Relaxed structures: Rb2HgGeSe4

Biaxial strain was applied to Rb2HgGeSe4 in the (100) plane. Positive strain is tensile. Indices refer to the conventional cell of the ordered crystal (I-42m). The atoms and the rest of the lattice relaxed, so that the only stress is the imposed one.

Rb2HgGeSe4 (I-42m), relaxed in PBEsol+D3(BJ) (GPAW):
{"group": "I-42m", "cell": {"a": 7.962, "c": 6.817}, "sites": [["Ge", "2b", 0, 0, 0.5], ["Hg", "2a", 0, 0, 0], ["Rb", "4c", 0, 0.5, 0], ["Se", "8i", 0.166, 0.166, 0.7181]]}

Rb2HgGeSe4 (I-42m), relaxed in rSCAN (GPAW):
{"group": "I-42m", "cell": {"a": 8.296, "c": 6.993}, "sites": [["Ge", "2b", 0, 0, 0.5], ["Hg", "2a", 0, 0, 0], ["Rb", "4c", 0, 0.5, 0], ["Se", "8i", 0.1584, 0.1584, 0.7139]]}

Rb2HgGeSe4 (I-42m), -0.5% biaxial strain in the (100) plane, relaxed in r2SCAN (our DFT code):
{"group": "I222", "cell": {"a": 6.958, "b": 8.266, "c": 8.332}, "sites": [["Ge", "2b", 0, 0.5, 0.5], ["Hg", "2a", 0, 0, 0], ["Rb", "2c", 0, 0, 0.5], ["Rb", "2d", 0, 0.5, 0], ["Se", "8k", 0.2148, 0.3415, 0.6584]]}

Rb2HgGeSe4 (I-42m), -0.5% biaxial strain in the (100) plane, relaxed in PBEsol (our DFT code):
{"group": "I222", "cell": {"a": 6.888, "b": 8.137, "c": 8.202}, "sites": [["Ge", "2b", 0, 0.5, 0.5], ["Hg", "2a", 0, 0, 0], ["Rb", "2c", 0, 0, 0.5], ["Rb", "2d", 0, 0.5, 0], ["Se", "8k", 0.2174, 0.3386, 0.6613]]}

Rb2HgGeSe4 (I-42m), -0.5% biaxial strain in the (100) plane, relaxed in PBEsol+D3(BJ) (GPAW):
{"group": "I222", "cell": {"a": 6.783, "b": 7.922, "c": 7.987}, "sites": [["Ge", "2b", 0, 0.5, 0.5], ["Hg", "2a", 0, 0, 0], ["Rb", "2c", 0, 0, 0.5], ["Rb", "2d", 0, 0.5, 0], ["Se", "8k", 0.2183, 0.3335, 0.6666]]}

Rb2HgGeSe4 (I-42m), -0.5% biaxial strain in the (100) plane, relaxed in rSCAN (GPAW):
{"group": "I222", "cell": {"a": 6.958, "b": 8.254, "c": 8.319}, "sites": [["Ge", "2b", 0, 0.5, 0.5], ["Hg", "2a", 0, 0, 0], ["Rb", "2c", 0, 0, 0.5], ["Rb", "2d", 0, 0.5, 0], ["Se", "8k", 0.214, 0.3411, 0.6588]]}

Rb2HgGeSe4 (I-42m), -1% biaxial strain in the (100) plane, relaxed in r2SCAN (our DFT code):
{"group": "I222", "cell": {"a": 6.923, "b": 8.225, "c": 8.357}, "sites": [["Ge", "2b", 0, 0.5, 0.5], ["Hg", "2a", 0, 0, 0], ["Rb", "2c", 0, 0, 0.5], ["Rb", "2d", 0, 0.5, 0], ["Se", "8k", 0.215, 0.3409, 0.6588]]}

Rb2HgGeSe4 (I-42m), -1% biaxial strain in the (100) plane, relaxed in PBEsol (our DFT code):
{"group": "I222", "cell": {"a": 6.853, "b": 8.096, "c": 8.227}, "sites": [["Ge", "2b", 0, 0.5, 0.5], ["Hg", "2a", 0, 0, 0], ["Rb", "2c", 0, 0, 0.5], ["Rb", "2d", 0, 0.5, 0], ["Se", "8k", 0.2175, 0.3381, 0.6618]]}

Rb2HgGeSe4 (I-42m), -1% biaxial strain in the (100) plane, relaxed in PBEsol+D3(BJ) (GPAW):
{"group": "I222", "cell": {"a": 6.749, "b": 7.882, "c": 8.013}, "sites": [["Ge", "2b", 0, 0.5, 0.5], ["Hg", "2a", 0, 0, 0], ["Rb", "2c", 0, 0, 0.5], ["Rb", "2d", 0, 0.5, 0], ["Se", "8k", 0.2184, 0.333, 0.6671]]}

Rb2HgGeSe4 (I-42m), -1% biaxial strain in the (100) plane, relaxed in rSCAN (GPAW):
{"group": "I222", "cell": {"a": 6.923, "b": 8.213, "c": 8.344}, "sites": [["Ge", "2b", 0, 0.5, 0.5], ["Hg", "2a", 0, 0, 0], ["Rb", "2c", 0, 0, 0.5], ["Rb", "2d", 0, 0.5, 0], ["Se", "8k", 0.2142, 0.3405, 0.6592]]}

Rb2HgGeSe4 (I-42m), -1.5% biaxial strain in the (100) plane, relaxed in r2SCAN (our DFT code):
{"group": "I222", "cell": {"a": 6.888, "b": 8.183, "c": 8.383}, "sites": [["Ge", "2b", 0, 0.5, 0.5], ["Hg", "2a", 0, 0, 0], ["Rb", "2c", 0, 0, 0.5], ["Rb", "2d", 0, 0.5, 0], ["Se", "8k", 0.2151, 0.3404, 0.6593]]}

Rb2HgGeSe4 (I-42m), -1.5% biaxial strain in the (100) plane, relaxed in PBEsol (our DFT code):
{"group": "I222", "cell": {"a": 6.819, "b": 8.055, "c": 8.253}, "sites": [["Ge", "2b", 0, 0.5, 0.5], ["Hg", "2a", 0, 0, 0], ["Rb", "2c", 0, 0, 0.5], ["Rb", "2d", 0, 0.5, 0], ["Se", "8k", 0.2176, 0.3375, 0.6623]]}

Rb2HgGeSe4 (I-42m), -1.5% biaxial strain in the (100) plane, relaxed in PBEsol+D3(BJ) (GPAW):
{"group": "I222", "cell": {"a": 6.715, "b": 7.842, "c": 8.038}, "sites": [["Ge", "2b", 0, 0.5, 0.5], ["Hg", "2a", 0, 0, 0], ["Rb", "2c", 0, 0, 0.5], ["Rb", "2d", 0, 0.5, 0], ["Se", "8k", 0.2185, 0.3326, 0.6678]]}

Rb2HgGeSe4 (I-42m), -1.5% biaxial strain in the (100) plane, relaxed in rSCAN (GPAW):
{"group": "I222", "cell": {"a": 6.888, "b": 8.171, "c": 8.369}, "sites": [["Ge", "2b", 0, 0.5, 0.5], ["Hg", "2a", 0, 0, 0], ["Rb", "2c", 0, 0, 0.5], ["Rb", "2d", 0, 0.5, 0], ["Se", "8k", 0.2143, 0.34, 0.6597]]}

Rb2HgGeSe4 (I-42m), -1.5% biaxial strain in the (100) plane, other dimensions held, relaxed in r2SCAN (our DFT code):
{"group": "I222", "cell": {"a": 6.888, "b": 8.183, "c": 8.308}, "sites": [["Ge", "2b", 0, 0.5, 0.5], ["Hg", "2a", 0, 0, 0], ["Rb", "2c", 0, 0, 0.5], ["Rb", "2d", 0, 0.5, 0], ["Se", "8k", 0.2152, 0.3399, 0.6599]]}

Rb2HgGeSe4 (I-42m), -1.5% biaxial strain in the (100) plane, other dimensions held, relaxed in PBEsol (our DFT code):
{"group": "I222", "cell": {"a": 6.819, "b": 8.055, "c": 8.178}, "sites": [["Ge", "2b", 0, 0.5, 0.5], ["Hg", "2a", 0, 0, 0], ["Rb", "2c", 0, 0, 0.5], ["Rb", "2d", 0, 0.5, 0], ["Se", "8k", 0.2177, 0.337, 0.663]]}

Rb2HgGeSe4 (I-42m), -1.5% biaxial strain in the (100) plane, other dimensions held, relaxed in PBEsol+D3(BJ) (GPAW):
{"group": "I222", "cell": {"a": 6.715, "b": 7.842, "c": 7.961}, "sites": [["Ge", "2b", 0, 0.5, 0.5], ["Hg", "2a", 0, 0, 0], ["Rb", "2c", 0, 0, 0.5], ["Rb", "2d", 0, 0.5, 0], ["Se", "8k", 0.2186, 0.3319, 0.6684]]}

Rb2HgGeSe4 (I-42m), -1.5% biaxial strain in the (100) plane, other dimensions held, relaxed in rSCAN (GPAW):
{"group": "I222", "cell": {"a": 6.888, "b": 8.171, "c": 8.296}, "sites": [["Ge", "2b", 0, 0.5, 0.5], ["Hg", "2a", 0, 0, 0], ["Rb", "2c", 0, 0, 0.5], ["Rb", "2d", 0, 0.5, 0], ["Se", "8k", 0.2144, 0.3395, 0.6603]]}
